Relaxed structures from a DFT study of these cases:
- tricarbonyl(cycloheptatriene)molybdenum adsorbed on a full inhibitor layer of acetic acid (bound by AcOH + NH2* → C2H3O2* + NH3; 4.3 per nm²) on amorphous Si3N4 with 4.3 NH2 and 4.3 NH per nm²
- the reaction [C2H3O2]* + Mo(cht)(CO)3 → [C2H3O2]Mo(cht)(CO)2* + CO (Mo(cht)(CO)3 = tricarbonyl(cycloheptatriene)molybdenum) at a full inhibitor layer of acetic acid (bound by AcOH + NH2* → C2H3O2* + NH3; 4.3 per nm²) on amorphous Si3N4 with 4.3 NH2 and 4.3 NH per nm²
- tricarbonyl(cycloheptatriene)molybdenum adsorbed on a full inhibitor layer of acetic acid (bound by AcOH + NH2* → C2H3O2* + NH3; 4.3 per nm²), less one molecule per cell, on amorphous Si3N4 with 4.3 NH2 and 4.3 NH per nm²
- the reaction [C2H3O2]* + Mo(cht)(CO)3 → [C2H3O2]Mo(cht)(CO)2* + CO (Mo(cht)(CO)3 = tricarbonyl(cycloheptatriene)molybdenum) at a full inhibitor layer of acetic acid (bound by AcOH + NH2* → C2H3O2* + NH3; 4.3 per nm²), less one molecule per cell, on amorphous Si3N4 with 4.3 NH2 and 4.3 NH per nm²
- the reaction Mo(cht)(CO)3 → Mo(cht)(CO)2* + CO (Mo(cht)(CO)3 = tricarbonyl(cycloheptatriene)molybdenum) at a full inhibitor layer of acetic acid (bound by AcOH + NH2* → C2H3O2* + NH3; 4.3 per nm²), less one molecule per cell, on amorphous Si3N4 with 4.3 NH2 and 4.3 NH per nm²

They can include metastable forms and reference structures, such as a clean host or a free molecule. Learned potentials proposed many of the starting structures, and made any amorphous part.

A slab (C17H40MoN42O10Si31), relaxed in r2SCAN+rVV10 with the first 39 atoms held:
141
Lattice="10.7284 0 0 0.5929 10.8538 0 0 0 27.5" pbc="T T F"
H 2.188 4.547 6
H 5.754 2.33 6.18
H 10.494 4.261 6.169
H 3.997 7.335 6.398
H 6.981 8.052 6.417
H 3.483 2.948 6.589
H 6.258 10.457 6.727
H 5.228 4.859 6.786
Si 1.007 4.577 6.898
H 1.956 8.568 7.009
H 10.335 1.802 7.178
N 3.734 6.919 7.282
Si 5.192 1.868 7.478
N 3.711 2.662 7.536
N 8.811 6.255 7.483
H 2.967 10.382 7.474
N 5.474 0.144 7.553
H 8.732 0.884 7.605
H 11.187 8.916 7.608
N 0.959 6.191 7.706
Si 7.428 7.49 7.714
N 8.138 0.096 7.828
Si 4.791 5.75 7.882
Si 2.231 7.385 7.867
N 10.335 8.554 8.019
N 1.193 3.546 8.275
Si 10.277 6.88 8.401
N 3.258 10.443 8.433
Si 10.619 2.415 8.501
N 6.178 6.616 8.522
Si 6.697 0.455 8.707
N 6.376 2.136 8.839
Si 2.889 3.427 8.774
Si 9.291 9.658 8.783
Si 8.696 4.95 8.914
N 7.897 8.588 8.904
N 9.094 3.269 8.985
N 3.942 4.813 9.137
N 2.371 7.853 9.543
Si 2.258 0.795 9.617
N 0.536 1.143 9.575
Si 3.482 9.262 9.638
Si 7.495 3.034 9.832
N 9.801 5.958 9.784
N 7.27 4.74 9.882
N 3.089 2.259 9.987
N 4.978 8.64 10.039
Si 6.638 8.913 10.037
Si 6.417 6.195 10.212
N 7.102 10.527 10.341
N 9.642 10.517 10.325
Si 3.926 5.094 10.828
N 3.415 10.561 10.811
Si 10.52 0.268 10.917
Si 1.957 7.074 11.107
N 7.062 7.573 11.068
N 5.007 6.293 11.24
N 2.293 5.343 11.268
Si 10.037 5.739 11.441
N 7.764 2.473 11.46
Si 8.418 10.321 11.517
Si 3.665 2.451 11.606
N 4.656 3.795 11.62
Si 4.684 7.94 11.647
N 0.954 9.68 11.629
N 11.1 7.056 11.748
N 10.513 4.101 11.814
N 4.741 1.258 12.195
N 3.021 7.995 12.155
N 10.487 1.359 12.299
Si 9.404 2.753 12.33
Si 1.435 4.224 12.305
Si 4.372 10.701 12.264
Si 10.629 8.567 12.442
N 8.943 8.853 12.392
Si 6.445 1.733 12.481
N 2.214 2.699 12.533
N 8.712 5.99 12.491
Si 7.934 7.48 12.494
H 4.896 4.103 12.559
N 5.273 9.27 12.622
N 7.356 0.37 12.884
Si 2.126 9.362 12.868
Si 1.298 1.393 13.206
N 2.935 10.833 13.316
H 8.815 5.558 13.404
H 5.502 9.133 13.6
O 6.199 2.843 13.748
H 7.845 10.715 13.749
O 1.331 4.9 13.87
O 6.988 7.489 13.885
N 0.845 8.8 13.889
N 8.957 2.98 13.965
O 3.534 5.248 14.093
H 8.339 3.738 14.216
H 9.731 2.92 14.613
C 2.41 5.291 14.552
H 0.931 8.153 14.658
O 0.811 1.772 14.765
C 5.913 2.446 14.977
C 7.014 6.675 14.963
O 5.874 1.244 15.243
O 7.91 5.888 15.183
H 4.929 6.63 15.259
H 9.383 10.76 15.342
O 2.864 2.301 15.53
H 5.052 4.29 15.48
C 1.697 2.097 15.748
C 5.826 6.893 15.827
H 8.421 8.679 15.828
C 5.698 3.544 15.942
C 2.104 5.775 15.937
H 1.035 5.882 16.107
H 2.618 6.72 16.12
H 5.759 7.951 16.075
H 6.66 4.019 16.154
C 8.948 10.648 16.331
H 8.674 1.881 16.561
H 2.51 5.045 16.643
C 8.413 9.397 16.643
O 3.987 9.514 16.574
H 5.887 6.296 16.732
C 5.027 10.02 16.749
H 5.259 3.16 16.858
Mo 6.073 0.156 17.111
C 8.314 1.01 17.098
C 1.033 2.184 17.083
H 0.255 2.951 17.056
H 0.538 1.237 17.305
C 7.711 9.084 17.831
H 1.767 2.411 17.85
H 7.217 8.121 17.855
C 4.713 1.102 18.111
C 7.781 1.236 18.371
H 7.721 2.277 18.677
O 3.918 1.644 18.769
C 7.12 0.265 19.156
C 8.118 9.665 19.166
H 9.186 9.523 19.382
H 7.554 9.158 19.949
H 6.607 0.638 20.035

A slab (C18H40MoN42O11Si31), relaxed in r2SCAN+rVV10 with the first 39 atoms held:
143
Lattice="10.7284 0 0 0.5929 10.8538 0 0 0 27.5" pbc="T T F"
H 2.188 4.547 6
H 5.754 2.33 6.18
H 10.494 4.261 6.169
H 3.997 7.335 6.398
H 6.981 8.052 6.417
H 3.483 2.948 6.589
H 6.258 10.457 6.727
H 5.228 4.859 6.786
Si 1.007 4.577 6.898
H 1.956 8.568 7.009
H 10.335 1.802 7.178
N 3.734 6.919 7.282
Si 5.192 1.868 7.478
N 3.711 2.662 7.536
N 8.811 6.255 7.483
H 2.967 10.382 7.474
N 5.474 0.144 7.553
H 8.732 0.884 7.605
H 11.187 8.916 7.608
N 0.959 6.191 7.706
Si 7.428 7.49 7.714
N 8.138 0.096 7.828
Si 4.791 5.75 7.882
Si 2.231 7.385 7.867
N 10.335 8.554 8.019
N 1.193 3.546 8.275
Si 10.277 6.88 8.401
N 3.258 10.443 8.433
Si 10.619 2.415 8.501
N 6.178 6.616 8.522
Si 6.697 0.455 8.707
N 6.376 2.136 8.839
Si 2.889 3.427 8.774
Si 9.291 9.658 8.783
Si 8.696 4.95 8.914
N 7.897 8.588 8.904
N 9.094 3.269 8.985
N 3.942 4.813 9.137
N 2.371 7.853 9.543
Si 2.258 0.795 9.617
N 0.537 1.143 9.574
Si 3.482 9.262 9.638
Si 7.494 3.034 9.832
N 9.8 5.959 9.784
N 7.27 4.74 9.882
N 3.088 2.259 9.987
N 4.978 8.64 10.041
Si 6.638 8.912 10.038
Si 6.417 6.195 10.212
N 7.103 10.527 10.341
N 9.643 10.517 10.323
Si 3.927 5.094 10.828
N 3.415 10.561 10.81
Si 10.522 0.268 10.916
Si 1.957 7.076 11.108
N 7.062 7.573 11.069
N 5.007 6.293 11.242
N 2.293 5.344 11.268
Si 10.037 5.74 11.441
N 7.763 2.47 11.459
Si 8.42 10.322 11.516
Si 3.666 2.451 11.605
N 4.659 3.794 11.618
Si 4.683 7.941 11.649
N 0.955 9.679 11.626
N 11.1 7.057 11.748
N 10.513 4.101 11.812
N 4.741 1.256 12.191
N 3.02 7.995 12.158
N 10.487 1.36 12.297
Si 9.404 2.754 12.328
Si 1.435 4.225 12.304
Si 4.369 10.701 12.265
Si 10.629 8.569 12.44
N 8.943 8.854 12.39
Si 6.444 1.729 12.477
N 2.217 2.7 12.535
N 8.712 5.991 12.493
Si 7.935 7.481 12.495
H 4.896 4.101 12.557
N 5.271 9.271 12.624
N 7.363 0.37 12.885
Si 2.124 9.365 12.87
Si 1.297 1.396 13.205
N 2.932 10.837 13.315
H 8.823 5.562 13.406
H 5.499 9.135 13.603
O 6.197 2.833 13.749
H 7.84 10.703 13.743
O 1.328 4.91 13.866
O 6.991 7.495 13.89
N 0.84 8.808 13.887
N 8.951 2.995 13.959
O 3.537 5.211 14.08
H 8.301 3.731 14.194
C 2.413 5.306 14.535
H 9.72 2.973 14.615
H 0.914 8.195 14.686
O 0.798 1.804 14.753
C 5.898 2.412 14.969
C 7.009 6.667 14.955
O 5.839 1.206 15.204
O 7.918 5.895 15.185
H 4.928 6.504 15.222
H 8.97 9.496 15.37
H 4.978 4.207 15.513
H 8.592 0.982 15.575
O 2.845 2.3 15.555
C 1.658 2.195 15.731
C 5.797 6.835 15.797
C 5.685 3.5 15.946
C 2.12 5.865 15.893
H 2.625 6.826 16.01
H 5.66 7.89 16.025
H 6.631 4.026 16.098
H 1.054 5.981 16.071
C 8.661 9.92 16.321
O 3.874 9.494 16.355
C 8.317 0.463 16.493
H 2.542 5.184 16.638
C 4.918 9.962 16.617
H 5.881 6.258 16.714
H 5.314 3.107 16.886
H 0.332 3.406 16.853
H 7.913 8.018 16.855
Mo 5.974 0.012 17.01
C 0.936 2.505 17.003
C 8.021 9.034 17.217
H 0.248 1.698 17.254
C 0.972 9.098 17.265
H 8.233 2.317 17.478
C 8.09 1.248 17.599
H 1.65 2.665 17.806
O 1.05 10.038 17.881
C 4.663 1.033 18.035
C 7.412 9.302 18.465
O 3.88 1.547 18.722
H 6.81 8.5 18.88
C 7.911 0.721 19.002
C 7.365 10.571 19.074
H 8.845 0.275 19.371
H 7.675 1.557 19.661
H 6.733 10.643 19.953
